Relaxed point defects in Ti3Lu4O12 (P-1)

Each is one defect in a periodic cell, named by the atoms that it adds and removes. Nearby atoms may have rearranged, and its site needn't be the most stable one. Unless it was free, the lattice is the bulk crystal's, which may come from another functional.

O in place of one Ti atom (Lu20O61Ti14, charge +2), loosely relaxed in r2SCAN:
95
Lattice="-0.1399 -7.5922 5.9006 7.8811 -4.9863 -5.8642 10.9544 -1.1619 5.8437" pbc="T T T"
O 8.736 -5.222 -3.154
O 12.222 -6.202 -2.611
O 6.206 -5.983 -2.617
O 10.01 -5.265 -2.535
O 8.004 -9.506 -1.775
O 10.217 -8.127 -1.84
O 7.338 -3.155 -1.831
Lu 13.59 -5.124 -1.262
O 9.795 -5.472 -1.24
Lu 7.483 -5.17 -1.093
Ti 2.466 -1.918 -0.584
O 7.525 -7.295 -0.509
O 13.629 -7.226 -0.498
Ti 9.099 -8.338 -0.439
O 4.45 -2.569 -0.414
O 11.911 -9.223 0.33
O 9.299 -10.024 0.36
O 11.981 -5.094 0.401
O 8.5 -3.749 0.358
Ti 11.206 -11.155 0.546
O 6.042 -5.22 0.525
O 2.409 -3.505 0.53
O 6.965 -11.55 0.612
Ti 4.383 -4.229 0.57
Ti 10.475 -4.057 0.684
O 3.76 -7.426 1.065
O 9.788 -7.368 1.057
O 15.737 -7.28 1.089
Lu 17.984 -7.242 1.113
Lu 5.989 -7.348 1.168
Lu 11.994 -7.128 1.162
O 12.645 -9.157 1.626
O 6.432 -9.352 1.781
O 5.519 -3.146 1.829
Lu 14.341 -10.606 2.152
Lu 8.289 -10.474 2.194
O 15.658 -4.715 2.247
Lu 7.38 -4.283 2.153
Lu 13.437 -4.136 2.167
O 10.535 -10.888 2.306
O 3.689 -4.973 2.263
Lu 1.405 -4.319 2.285
O 9.726 -4.87 2.389
O 7.534 -6.478 2.539
O 13.506 -6.32 2.538
Ti 3.354 -6.897 2.852
Ti 15.269 -6.916 2.913
Ti 9.345 -6.801 2.988
O 5.176 -7.307 3.314
O 11.197 -7.232 3.279
O 3.027 -8.868 3.549
O 14.976 -8.767 3.461
O 8.133 -2.567 3.487
O 8.997 -8.813 3.601
Lu 5.339 -9.509 3.705
Lu 11.337 -9.413 3.653
Lu 17.25 -9.419 3.662
Lu 10.479 -3.166 3.736
Lu 4.49 -3.318 3.766
O 13.156 -10.633 3.968
O 6.364 -4.425 4.079
O 12.336 -4.303 4.051
O 2.914 -6.203 4.595
Lu 0.631 -6.505 4.688
Lu 6.682 -6.469 4.715
Lu 12.636 -6.325 4.735
O 15.769 -12.719 4.812
O 8.941 -6.363 4.782
O 14.859 -6.335 4.794
Ti 8.283 -9.561 5.3
Ti 14.224 -9.522 5.277
O 12.607 -8.498 5.342
Ti 7.381 -3.248 5.315
O 10.33 -10.167 5.397
O 16.195 -10.062 5.419
O 6.657 -8.611 5.369
O 11.723 -2.192 5.374
O 9.383 -3.729 5.471
O 14.165 -11.175 6.2
O 7.413 -4.899 6.258
Ti 16.26 -11.733 6.445
O 5.157 -6.555 6.445
O 11.059 -6.397 6.369
O 2.975 -8.081 6.454
Ti 9.426 -5.43 6.477
O 8.77 -8.702 6.95
Lu 10.992 -8.516 6.992
Lu 5.014 -8.698 7.105
O 11.365 -10.565 7.691
O 10.532 -4.253 7.667
O 8.683 -6.121 8.132
O 6.526 -7.794 8.448
O 12.452 -7.693 8.379
Ti 8.303 -8.322 8.882
O 10.147 -8.584 9.172

O in place of one Ti atom (Lu20O61Ti14, charge -2), loosely relaxed in r2SCAN:
95
Lattice="-0.1399 -7.5922 5.9006 7.8811 -4.9863 -5.8642 10.9544 -1.1619 5.8437" pbc="T T T"
O 8.559 -5.239 -3.359
Ti 10.34 -5.667 -2.919
O 6.2 -6.088 -2.562
O 12.209 -6.049 -2.594
O 10.027 -7.611 -2.358
O 7.166 -3.284 -1.936
O 8.197 -9.468 -1.803
Lu 7.727 -5.141 -1.179
O 10.038 -5.128 -1.205
Lu 13.602 -5.096 -1.163
Ti 9.316 -8.267 -0.543
O 7.644 -7.324 -0.493
O 13.646 -7.239 -0.52
Ti 2.441 -2.022 -0.544
O 11.307 -8.85 -0.427
O 4.433 -2.56 -0.434
O 9.268 -9.926 0.419
O 8.568 -4.043 0.441
O 2.417 -3.677 0.422
O 6.922 -11.534 0.526
O 6.059 -5.224 0.497
O 12.099 -5.181 0.5
Ti 10.4 -4.153 0.52
Ti 11.283 -10.52 0.586
Ti 4.454 -4.25 0.602
O 9.844 -7.185 0.945
O 2.926 -1.081 1.036
O 3.805 -7.418 1.144
Lu 12.052 -7.286 1.135
O 15.769 -7.291 1.06
Lu 18.008 -7.243 1.142
Lu 6.049 -7.318 1.187
O 6.425 -9.354 1.778
O 12.393 -9.337 1.778
O 5.554 -3.074 1.772
Lu 13.342 -4.225 2.145
Lu 14.205 -10.542 2.152
Lu 1.398 -4.366 2.179
Lu 7.446 -4.234 2.167
O 10.584 -11.197 2.303
Lu 8.267 -10.564 2.267
O 3.717 -4.895 2.299
O 15.651 -4.725 2.256
O 13.541 -6.409 2.542
O 9.753 -4.862 2.491
O 7.529 -6.423 2.56
Ti 9.382 -6.914 2.889
Ti 3.34 -7.088 2.996
Ti 15.309 -6.964 2.976
O 9.153 -8.749 3.108
O 11.23 -7.244 3.283
O 5.212 -7.367 3.387
O 3.01 -8.908 3.535
O 14.983 -8.802 3.461
O 8.129 -2.534 3.579
Lu 5.419 -9.604 3.729
Lu 11.252 -9.46 3.675
Lu 17.347 -9.428 3.695
Lu 4.474 -3.246 3.675
Lu 10.455 -3.158 3.666
O 13.18 -10.644 4.067
O 6.317 -4.404 4.093
O 12.319 -4.339 4.07
Lu 0.665 -6.495 4.732
Lu 6.733 -6.422 4.687
Lu 12.652 -6.377 4.698
O 15.721 -12.644 4.848
O 2.903 -6.481 4.814
O 8.946 -6.431 4.801
O 14.894 -6.38 4.778
Ti 14.252 -9.511 5.319
Ti 7.409 -3.214 5.278
O 11.736 -2.187 5.336
O 16.227 -10.013 5.433
O 12.645 -8.492 5.366
O 9.429 -3.812 5.44
O 10.437 -10.168 5.481
O 6.697 -8.484 5.541
O 7.81 -9.299 6.11
O 14.215 -11.131 6.283
O 7.43 -4.925 6.296
O 5.058 -6.505 6.354
O 11.052 -6.46 6.373
Ti 9.398 -5.463 6.384
Ti 16.269 -11.682 6.52
Lu 10.993 -8.616 6.958
O 8.652 -8.507 6.953
Lu 4.994 -8.632 7.072
O 10.496 -4.309 7.637
O 11.406 -10.582 7.719
O 8.647 -6.171 8.286
O 12.502 -7.725 8.417
O 6.482 -7.741 8.455
Ti 8.301 -8.004 8.95
O 10.115 -8.515 9.119

O in place of one Ti atom (Lu20O61Ti14, charge -4), loosely relaxed in r2SCAN:
95
Lattice="-0.1399 -7.5922 5.9006 7.8811 -4.9863 -5.8642 10.9544 -1.1619 5.8437" pbc="T T T"
O 8.585 -5.277 -3.335
Ti 10.401 -5.445 -2.938
O 6.185 -6.131 -2.55
O 12.195 -6.064 -2.55
O 10.025 -7.704 -2.253
O 6.994 -3.501 -2.033
O 8.154 -9.502 -1.752
O 10.013 -5.117 -1.167
Lu 7.733 -5.193 -1.142
Lu 13.661 -5.113 -1.138
Ti 9.302 -8.281 -0.551
O 7.63 -7.354 -0.47
O 13.646 -7.26 -0.5
Ti 2.448 -2.044 -0.504
O 11.357 -8.882 -0.386
O 4.385 -2.591 -0.411
O 8.498 -3.914 0.402
O 9.299 -9.959 0.465
O 6.046 -5.241 0.513
O 12.09 -5.169 0.51
Ti 10.349 -4.128 0.523
O 2.377 -3.67 0.458
O 6.956 -11.544 0.591
Ti 11.296 -10.506 0.577
Ti 4.45 -4.258 0.609
O 9.86 -7.162 0.92
O 3.787 -7.403 1.119
Lu 12.052 -7.281 1.144
O 15.759 -7.294 1.086
O 2.944 -1.054 1.064
Lu 6.032 -7.344 1.199
Lu 18.01 -7.258 1.167
O 6.379 -9.373 1.807
O 12.387 -9.322 1.834
O 5.558 -3.076 1.793
Lu 13.304 -4.224 2.146
Lu 14.22 -10.52 2.208
Lu 1.387 -4.362 2.236
Lu 7.453 -4.248 2.165
Lu 8.182 -10.543 2.305
O 3.698 -4.872 2.301
O 15.612 -4.837 2.316
O 10.595 -11.219 2.404
O 9.73 -4.819 2.441
O 7.55 -6.425 2.526
O 13.526 -6.431 2.559
Ti 9.377 -6.92 2.865
Ti 15.379 -6.678 2.911
O 9.256 -8.755 2.985
Ti 3.331 -7.104 2.977
O 5.173 -7.262 3.328
O 11.225 -7.192 3.3
O 3.029 -8.914 3.531
O 14.971 -8.863 3.57
O 8.123 -2.566 3.578
Lu 11.272 -9.414 3.715
Lu 17.287 -9.444 3.697
Lu 4.463 -3.259 3.685
Lu 10.445 -3.162 3.704
Lu 5.448 -9.56 3.789
O 13.145 -10.673 4.113
O 6.322 -4.433 4.101
O 12.317 -4.343 4.084
O 7.398 -8.584 4.432
Lu 6.736 -6.512 4.717
Lu 12.655 -6.378 4.723
Lu 0.674 -6.517 4.8
O 2.921 -6.487 4.833
O 8.99 -6.357 4.782
O 14.886 -6.335 4.782
O 15.741 -12.678 4.912
Ti 14.244 -9.49 5.272
Ti 7.404 -3.255 5.282
O 12.635 -8.483 5.366
O 11.752 -2.218 5.393
O 10.463 -10.161 5.497
O 16.251 -10.058 5.463
O 6.415 -8.571 5.54
O 9.416 -3.795 5.481
O 14.236 -11.134 6.33
O 7.409 -4.939 6.304
Ti 16.227 -11.727 6.43
O 5.04 -6.481 6.432
O 11.064 -6.459 6.394
Ti 9.399 -5.488 6.412
Lu 10.966 -8.605 7.028
Lu 5.007 -8.633 7.12
O 8.808 -8.555 7.1
O 11.398 -10.579 7.749
O 10.51 -4.313 7.666
O 8.654 -6.137 8.248
O 6.483 -7.716 8.505
O 12.493 -7.706 8.453
Ti 8.368 -8.119 8.726
O 10.159 -8.544 9.284

O in place of one Ti atom (Lu20O61Ti14, charge -6), loosely relaxed in r2SCAN:
95
Lattice="-0.1399 -7.5922 5.9006 7.8811 -4.9863 -5.8642 10.9544 -1.1619 5.8437" pbc="T T T"
O 8.602 -5.157 -3.344
Ti 10.421 -5.448 -2.918
O 6.21 -6.108 -2.553
O 12.192 -6.108 -2.492
O 9.995 -7.701 -2.239
O 6.954 -3.426 -1.99
O 8.16 -9.496 -1.731
Lu 7.729 -5.163 -1.172
O 10.014 -5.161 -1.135
Lu 13.61 -5.138 -1.131
Ti 9.283 -8.315 -0.526
O 7.606 -7.354 -0.453
Ti 2.475 -2.074 -0.485
O 13.621 -7.266 -0.431
O 4.385 -2.631 -0.439
O 11.303 -8.841 -0.348
O 8.481 -3.864 0.304
O 9.26 -9.983 0.498
O 6.032 -5.249 0.516
Ti 10.344 -4.097 0.549
O 2.379 -3.713 0.45
O 6.9 -11.569 0.562
Ti 11.34 -10.513 0.613
O 12.063 -5.167 0.557
Ti 4.468 -4.275 0.626
O 3.892 -7.427 1.134
O 15.793 -7.372 1.089
O 9.725 -7.292 1.062
O 2.93 -1.165 1.104
Lu 11.94 -7.271 1.221
Lu 18.035 -7.253 1.183
Lu 6.233 -7.309 1.395
O 6.053 -9.454 1.696
O 12.469 -9.284 1.833
O 5.531 -3.05 1.794
Lu 7.525 -4.056 2.136
Lu 14.277 -10.521 2.181
Lu 1.395 -4.344 2.246
Lu 13.329 -4.254 2.188
Lu 7.993 -10.383 2.294
O 15.548 -4.967 2.289
O 3.687 -4.857 2.316
O 9.785 -4.524 2.333
O 10.881 -11.365 2.362
O 7.681 -6.097 2.531
O 13.465 -6.488 2.598
O 9.584 -9.168 3.033
Ti 9.174 -7.346 2.982
Ti 3.338 -7.092 2.962
Ti 15.332 -6.791 2.964
O 7.448 -8.294 3.136
O 5.138 -7.079 3.346
O 11.119 -7.241 3.359
O 15.011 -8.809 3.514
O 3.087 -8.901 3.551
O 8.145 -2.517 3.641
Lu 17.3 -9.429 3.702
Lu 4.466 -3.271 3.718
Lu 10.502 -3.073 3.704
Lu 11.485 -9.474 3.781
Lu 5.477 -9.429 3.854
O 13.287 -10.684 4.114
O 6.324 -4.387 4.114
O 12.318 -4.339 4.104
Lu 6.773 -6.549 4.677
Lu 12.615 -6.395 4.721
O 14.869 -6.373 4.787
O 15.643 -12.79 4.902
O 8.976 -6.585 4.876
Lu 0.69 -6.506 4.853
O 2.922 -6.49 4.884
O 16.191 -10.206 5.312
Ti 14.362 -9.508 5.331
Ti 7.385 -3.241 5.297
O 12.721 -8.473 5.402
O 9.472 -3.856 5.438
O 11.782 -2.201 5.414
O 10.553 -10.142 5.546
O 6.347 -8.472 5.504
O 7.453 -4.965 6.268
Ti 16.116 -11.854 6.448
O 14.199 -11.144 6.36
O 11.081 -6.455 6.409
O 5.084 -6.402 6.395
Ti 9.402 -5.504 6.382
Lu 5.024 -8.597 7.078
Lu 10.982 -8.584 7.05
O 8.808 -8.734 7.194
O 10.521 -4.306 7.677
O 11.568 -10.462 7.814
O 8.675 -6.162 8.219
O 6.475 -7.713 8.485
O 12.512 -7.671 8.474
Ti 8.353 -8.125 8.766
O 10.169 -8.463 9.319

O in place of one Ti atom (Lu20O61Ti14, charge +1, atomic moments summing to 0.9 μB), loosely relaxed in r2SCAN:
95
Lattice="-0.1399 -7.5922 5.9006 7.8811 -4.9863 -5.8642 10.9544 -1.1619 5.8437" pbc="T T T"
O 8.67 -5.192 -3.187
O 12.287 -6.22 -2.597
O 6.196 -5.982 -2.614
O 9.953 -5.384 -2.589
O 7.988 -9.51 -1.786
O 10.222 -8.165 -1.826
O 7.33 -3.14 -1.823
O 9.772 -5.498 -1.289
Lu 13.583 -5.146 -1.285
Lu 7.475 -5.163 -1.101
Ti 2.476 -1.907 -0.578
O 7.525 -7.294 -0.517
O 13.636 -7.236 -0.457
Ti 9.089 -8.366 -0.448
O 4.45 -2.561 -0.409
O 9.281 -10.041 0.348
O 11.907 -9.219 0.356
O 11.963 -5.095 0.391
O 8.497 -3.751 0.352
O 6.042 -5.234 0.518
O 2.412 -3.505 0.531
O 6.96 -11.548 0.605
Ti 11.192 -11.142 0.581
Ti 4.389 -4.222 0.574
Ti 10.472 -4.054 0.686
O 3.767 -7.425 1.07
O 9.767 -7.387 1.069
O 15.749 -7.278 1.094
Lu 17.989 -7.236 1.114
Lu 5.99 -7.352 1.166
Lu 11.976 -7.127 1.165
O 12.672 -9.13 1.638
O 6.434 -9.355 1.782
O 5.529 -3.162 1.802
Lu 14.347 -10.588 2.156
Lu 8.301 -10.486 2.199
Lu 7.385 -4.288 2.153
Lu 13.439 -4.137 2.167
O 10.555 -10.882 2.306
O 3.691 -4.97 2.261
O 15.662 -4.717 2.258
Lu 1.408 -4.317 2.291
O 9.726 -4.865 2.381
O 7.529 -6.476 2.543
O 13.5 -6.318 2.535
Ti 3.359 -6.873 2.868
Ti 15.265 -6.912 2.911
Ti 9.334 -6.834 2.989
O 5.181 -7.304 3.316
O 11.193 -7.228 3.285
O 14.978 -8.759 3.467
O 8.129 -2.562 3.483
Lu 11.349 -9.419 3.646
O 3.028 -8.871 3.552
O 8.993 -8.807 3.595
Lu 5.342 -9.499 3.714
Lu 17.252 -9.41 3.654
Lu 10.479 -3.168 3.733
Lu 4.5 -3.281 3.767
O 13.167 -10.633 3.977
O 6.369 -4.416 4.077
O 12.333 -4.306 4.05
O 2.914 -6.215 4.597
Lu 0.637 -6.506 4.683
Lu 6.672 -6.459 4.728
Lu 12.64 -6.325 4.735
O 15.779 -12.722 4.815
O 8.934 -6.365 4.786
O 14.86 -6.324 4.786
Ti 8.276 -9.557 5.302
Ti 14.229 -9.528 5.291
O 12.612 -8.496 5.344
Ti 7.376 -3.242 5.318
O 10.329 -10.166 5.39
O 16.199 -10.064 5.415
O 6.661 -8.595 5.374
O 11.72 -2.191 5.364
O 9.386 -3.727 5.467
O 14.172 -11.174 6.213
O 7.414 -4.893 6.258
Ti 16.259 -11.734 6.449
O 11.061 -6.395 6.364
O 2.965 -8.084 6.456
O 5.149 -6.547 6.464
Ti 9.429 -5.424 6.472
O 8.778 -8.705 6.947
Lu 10.995 -8.513 6.986
Lu 5.006 -8.688 7.153
O 11.37 -10.562 7.688
O 10.542 -4.245 7.662
O 8.696 -6.106 8.126
O 6.565 -7.761 8.429
O 12.455 -7.69 8.372
Ti 8.305 -8.316 8.884
O 10.154 -8.587 9.164

O in place of one Ti atom (Lu20O61Ti14, charge -1, atomic moments summing to 0.9 μB), loosely relaxed in r2SCAN:
95
Lattice="-0.1399 -7.5922 5.9006 7.8811 -4.9863 -5.8642 10.9544 -1.1619 5.8437" pbc="T T T"
O 8.543 -5.225 -3.336
Ti 10.303 -5.7 -2.889
O 6.209 -6.082 -2.561
O 12.183 -6.036 -2.568
O 10.018 -7.608 -2.356
O 7.167 -3.253 -1.929
O 8.201 -9.465 -1.803
O 9.973 -5.133 -1.151
Lu 7.695 -5.106 -1.144
Lu 13.58 -5.097 -1.146
Ti 9.301 -8.277 -0.536
O 7.639 -7.318 -0.492
O 13.644 -7.24 -0.515
Ti 2.428 -2.024 -0.542
O 11.294 -8.852 -0.427
O 4.434 -2.52 -0.404
O 9.265 -9.94 0.417
O 8.505 -3.83 0.448
O 2.426 -3.685 0.417
O 6.92 -11.538 0.517
O 6.067 -5.219 0.52
O 12.074 -5.174 0.499
Ti 10.38 -4.132 0.526
Ti 11.281 -10.527 0.591
Ti 4.458 -4.235 0.615
O 9.826 -7.22 0.97
O 3.813 -7.425 1.15
Lu 12.039 -7.284 1.14
O 15.778 -7.283 1.056
Lu 18.014 -7.243 1.135
O 2.881 -1.105 1.077
Lu 6.052 -7.324 1.183
O 6.415 -9.364 1.783
O 12.403 -9.345 1.766
O 5.567 -3.057 1.785
Lu 13.337 -4.238 2.147
Lu 14.219 -10.55 2.161
Lu 1.402 -4.36 2.172
Lu 7.444 -4.258 2.178
O 10.589 -11.198 2.3
Lu 8.268 -10.576 2.263
O 3.728 -4.894 2.306
O 15.65 -4.755 2.264
O 9.725 -4.839 2.412
O 13.54 -6.424 2.544
O 7.523 -6.442 2.569
Ti 9.368 -6.96 2.89
Ti 3.349 -7.098 3.004
Ti 15.318 -6.951 2.982
O 9.153 -8.769 3.127
O 11.22 -7.241 3.287
O 5.218 -7.4 3.404
O 3.005 -8.926 3.532
O 14.998 -8.805 3.471
O 8.122 -2.51 3.562
Lu 5.375 -9.64 3.714
Lu 11.277 -9.465 3.672
Lu 17.341 -9.428 3.694
Lu 4.476 -3.244 3.689
Lu 10.446 -3.164 3.655
O 13.191 -10.649 4.071
O 6.318 -4.405 4.095
O 12.307 -4.343 4.073
Lu 0.664 -6.501 4.723
Lu 6.704 -6.402 4.685
Lu 12.663 -6.378 4.694
O 2.906 -6.498 4.824
O 8.922 -6.442 4.805
O 14.915 -6.351 4.775
O 15.72 -12.65 4.852
Ti 14.269 -9.521 5.32
Ti 7.414 -3.208 5.301
O 11.727 -2.188 5.321
O 16.236 -10.029 5.435
O 12.668 -8.492 5.359
O 9.418 -3.814 5.427
O 10.455 -10.152 5.484
O 6.776 -8.551 5.589
O 8.049 -9.114 5.794
O 14.228 -11.146 6.291
O 7.423 -4.912 6.3
O 5.078 -6.534 6.353
O 11.051 -6.462 6.368
Ti 9.398 -5.469 6.385
Ti 16.279 -11.684 6.533
O 8.672 -8.514 6.825
Lu 11.067 -8.611 6.965
Lu 4.943 -8.623 7.12
O 10.488 -4.314 7.631
O 11.416 -10.587 7.716
O 8.646 -6.202 8.261
O 12.517 -7.718 8.425
O 6.483 -7.765 8.463
Ti 8.273 -8.037 9.007
O 10.102 -8.529 9.071

O in place of one Ti atom (Lu20O61Ti14, charge -3, atomic moments summing to 0.9 μB), loosely relaxed in r2SCAN:
95
Lattice="-0.1399 -7.5922 5.9006 7.8811 -4.9863 -5.8642 10.9544 -1.1619 5.8437" pbc="T T T"
O 8.561 -5.229 -3.321
Ti 10.387 -5.457 -2.934
O 6.197 -6.078 -2.545
O 12.19 -6.053 -2.544
O 10.023 -7.688 -2.268
O 7.031 -3.379 -1.967
O 8.16 -9.488 -1.751
O 10.002 -5.131 -1.16
Lu 7.74 -5.182 -1.13
Lu 13.661 -5.11 -1.137
Ti 9.308 -8.277 -0.56
O 7.637 -7.331 -0.479
O 13.647 -7.261 -0.502
Ti 2.443 -2.039 -0.512
O 11.348 -8.876 -0.39
O 4.402 -2.569 -0.406
O 8.5 -3.909 0.412
O 9.309 -9.96 0.456
O 6.051 -5.234 0.516
O 12.088 -5.17 0.506
Ti 10.355 -4.131 0.525
O 2.398 -3.674 0.46
O 6.957 -11.537 0.578
Ti 11.303 -10.511 0.57
Ti 4.451 -4.256 0.611
O 9.854 -7.174 0.93
O 3.799 -7.393 1.115
Lu 12.053 -7.283 1.142
O 15.769 -7.3 1.084
O 2.925 -1.066 1.077
Lu 6.042 -7.345 1.189
Lu 18.016 -7.251 1.159
O 6.381 -9.371 1.811
O 12.389 -9.332 1.82
O 5.549 -3.075 1.797
O 11.526 -2.995 1.849
Lu 13.296 -4.222 2.142
Lu 14.224 -10.519 2.199
Lu 1.38 -4.353 2.226
Lu 7.451 -4.25 2.17
Lu 8.2 -10.54 2.259
O 3.706 -4.899 2.316
O 15.624 -4.835 2.33
O 10.603 -11.229 2.392
O 7.538 -6.443 2.549
O 9.724 -4.839 2.454
O 13.522 -6.426 2.556
Ti 9.384 -6.923 2.862
Ti 15.365 -6.705 2.917
O 9.238 -8.767 3.005
Ti 3.334 -7.058 2.958
O 5.189 -7.309 3.336
O 11.221 -7.202 3.304
O 3.023 -8.903 3.523
O 14.982 -8.836 3.559
O 8.121 -2.576 3.584
Lu 5.331 -9.55 3.722
Lu 11.274 -9.425 3.707
Lu 17.296 -9.417 3.69
Lu 4.455 -3.252 3.691
Lu 10.439 -3.163 3.703
O 13.165 -10.663 4.11
O 6.304 -4.44 4.096
O 12.322 -4.338 4.091
O 7.438 -8.835 4.58
Lu 6.72 -6.471 4.693
Lu 12.659 -6.377 4.721
Lu 0.675 -6.513 4.785
O 2.93 -6.481 4.824
O 8.939 -6.431 4.798
O 14.893 -6.323 4.78
O 15.741 -12.682 4.91
Ti 14.247 -9.484 5.269
Ti 7.405 -3.248 5.287
O 16.259 -10.056 5.45
O 12.64 -8.483 5.366
O 11.752 -2.214 5.389
O 10.471 -10.172 5.492
O 9.419 -3.823 5.477
O 6.446 -8.561 5.551
O 14.244 -11.129 6.335
O 7.4 -4.941 6.289
Ti 16.225 -11.724 6.413
O 5.058 -6.501 6.407
O 11.057 -6.455 6.384
Ti 9.392 -5.503 6.417
Lu 10.968 -8.612 7.022
Lu 4.984 -8.631 7.147
O 8.81 -8.535 7.093
O 10.508 -4.305 7.665
O 8.653 -6.122 8.248
O 12.491 -7.704 8.444
O 6.484 -7.713 8.502
Ti 8.372 -8.106 8.722
O 10.155 -8.544 9.28

O in place of one Ti atom (Lu20O61Ti14, charge -5, atomic moments summing to 0.9 μB), loosely relaxed in r2SCAN:
95
Lattice="-0.1399 -7.5922 5.9006 7.8811 -4.9863 -5.8642 10.9544 -1.1619 5.8437" pbc="T T T"
O 8.594 -5.206 -3.341
Ti 10.426 -5.452 -2.914
O 6.203 -6.099 -2.547
O 12.193 -6.084 -2.501
O 10.01 -7.716 -2.25
O 7.04 -3.39 -1.977
O 8.158 -9.505 -1.732
Lu 7.733 -5.161 -1.154
O 10.009 -5.165 -1.135
Lu 13.637 -5.135 -1.124
Ti 9.29 -8.313 -0.546
O 7.63 -7.346 -0.471
Ti 2.472 -2.064 -0.487
O 13.629 -7.265 -0.449
O 4.384 -2.648 -0.445
O 11.318 -8.844 -0.35
O 8.498 -3.885 0.358
O 9.285 -9.983 0.483
O 6.022 -5.249 0.474
O 12.082 -5.173 0.545
O 2.379 -3.705 0.465
O 6.922 -11.579 0.559
Ti 11.33 -10.503 0.612
Ti 4.445 -4.29 0.613
Ti 10.354 -4.131 0.573
O 9.753 -7.274 1.039
O 3.856 -7.396 1.126
O 15.77 -7.361 1.099
O 2.95 -1.122 1.084
Lu 11.971 -7.272 1.203
Lu 18.022 -7.261 1.176
Lu 6.136 -7.336 1.266
O 6.199 -9.46 1.739
O 12.433 -9.301 1.844
O 5.522 -3.072 1.796
Lu 14.257 -10.528 2.196
Lu 1.392 -4.368 2.242
Lu 13.331 -4.242 2.183
Lu 7.485 -4.085 2.152
Lu 8.096 -10.525 2.268
O 3.692 -4.891 2.331
O 15.582 -4.928 2.303
O 10.751 -11.299 2.388
O 9.771 -4.674 2.394
O 7.575 -6.151 2.48
O 13.478 -6.465 2.586
Ti 9.22 -7.16 2.939
Ti 15.336 -6.777 2.948
Ti 3.354 -7.073 2.98
O 9.469 -9.073 3.123
O 7.624 -8.217 3.21
O 5.195 -7.195 3.307
O 11.146 -7.247 3.335
O 15 -8.821 3.527
O 3.07 -8.893 3.554
O 8.13 -2.529 3.631
Lu 17.297 -9.427 3.702
Lu 4.455 -3.265 3.712
Lu 10.477 -3.125 3.712
Lu 5.473 -9.474 3.849
Lu 11.432 -9.473 3.786
O 13.253 -10.68 4.125
O 6.311 -4.405 4.125
O 12.325 -4.342 4.104
Lu 6.754 -6.544 4.707
Lu 12.613 -6.39 4.719
Lu 0.694 -6.526 4.822
O 2.945 -6.468 4.848
O 8.976 -6.471 4.822
O 14.849 -6.382 4.787
O 15.69 -12.717 4.905
Ti 14.328 -9.487 5.318
Ti 7.381 -3.257 5.298
O 16.228 -10.094 5.405
O 12.691 -8.48 5.396
O 11.774 -2.215 5.409
O 10.539 -10.177 5.549
O 6.349 -8.487 5.484
O 9.445 -3.833 5.468
O 7.437 -4.97 6.29
O 14.224 -11.127 6.361
O 11.061 -6.467 6.406
O 5.06 -6.429 6.429
Ti 9.399 -5.493 6.405
Ti 16.157 -11.795 6.46
Lu 5.042 -8.62 7.071
Lu 10.977 -8.606 7.051
O 8.807 -8.65 7.153
O 10.52 -4.315 7.677
O 11.492 -10.526 7.801
O 8.668 -6.148 8.248
O 6.48 -7.721 8.498
O 12.508 -7.704 8.464
Ti 8.365 -8.113 8.756
O 10.168 -8.508 9.305

Lu in place of one O atom (Lu21O59Ti15, charge +1), loosely relaxed in r2SCAN:
95
Lattice="-0.1399 -7.5922 5.9006 7.8811 -4.9863 -5.8642 10.9544 -1.1619 5.8437" pbc="T T T"
O 8.557 -5.18 -3.324
Ti 10.436 -5.421 -2.995
O 12.194 -6.02 -2.564
O 6.234 -6.074 -2.522
O 9.95 -7.613 -2.264
O 8.175 -9.507 -1.742
Lu 7.937 -5.441 -1.221
Lu 13.654 -5.092 -1.15
O 10.067 -5.04 -1.134
Ti 9.313 -8.369 -0.611
Ti 2.423 -2.007 -0.583
O 7.655 -7.408 -0.454
O 13.656 -7.243 -0.509
O 4.437 -2.579 -0.508
O 11.313 -8.837 -0.424
Lu 6.535 -3.143 -0.234
O 6.201 -5.216 0.427
O 2.362 -3.676 0.425
O 8.449 -3.711 0.379
O 9.314 -10.007 0.489
O 12.066 -5.154 0.501
Ti 4.251 -4.374 0.542
O 6.939 -11.543 0.561
Ti 11.297 -10.475 0.564
Ti 10.407 -4.124 0.553
O 9.804 -7.294 1.012
O 3.813 -7.271 1.077
Lu 12.066 -7.276 1.123
O 15.8 -7.342 1.076
Lu 18.023 -7.276 1.148
O 2.915 -1.054 1.058
Lu 6.055 -7.298 1.153
O 5.613 -3.036 1.749
O 6.403 -9.354 1.849
O 12.416 -9.317 1.771
Lu 13.322 -4.238 2.141
Lu 8.178 -10.577 2.238
Lu 14.246 -10.536 2.179
Lu 1.329 -4.274 2.192
O 9.716 -4.867 2.344
O 15.634 -4.759 2.254
Lu 7.535 -4.337 2.302
O 10.639 -11.203 2.381
O 3.655 -4.889 2.437
O 13.537 -6.434 2.54
O 7.555 -6.477 2.626
Ti 9.378 -6.994 2.786
Ti 15.328 -6.955 2.922
Ti 3.339 -6.738 2.93
O 9.11 -8.854 3.262
O 5.16 -7.217 3.274
O 11.18 -7.236 3.291
Lu 5.032 -9.346 3.513
O 2.917 -8.87 3.506
O 15.014 -8.806 3.479
O 8.159 -2.593 3.612
Lu 11.401 -9.452 3.696
Lu 17.283 -9.464 3.707
Lu 4.486 -3.201 3.674
Lu 10.461 -3.167 3.692
O 12.291 -4.354 4.044
O 13.194 -10.651 4.078
O 6.293 -4.418 4.077
Lu 6.61 -6.463 4.738
Lu 12.619 -6.379 4.698
Lu 0.69 -6.542 4.776
O 2.941 -6.442 4.809
O 14.858 -6.423 4.779
O 15.741 -12.661 4.855
O 8.787 -6.894 4.991
Ti 8.573 -8.99 5.223
Ti 14.273 -9.474 5.348
O 6.55 -8.619 5.315
Ti 7.401 -3.253 5.294
O 10.291 -9.974 5.438
O 12.633 -8.499 5.375
O 9.428 -3.963 5.401
O 11.717 -2.23 5.376
O 16.24 -10.027 5.479
O 14.211 -11.089 6.313
O 11.026 -6.452 6.35
O 7.401 -4.962 6.261
O 5.06 -6.489 6.391
Ti 9.361 -5.547 6.435
Ti 16.253 -11.735 6.461
O 8.768 -8.655 7.082
Lu 11.044 -8.554 7.081
Lu 4.943 -8.534 7.114
O 11.353 -10.598 7.655
O 10.438 -4.324 7.671
O 8.652 -6.181 8.259
O 12.461 -7.628 8.438
O 6.496 -7.745 8.463
Ti 8.345 -8.1 8.864
O 10.158 -8.553 9.244
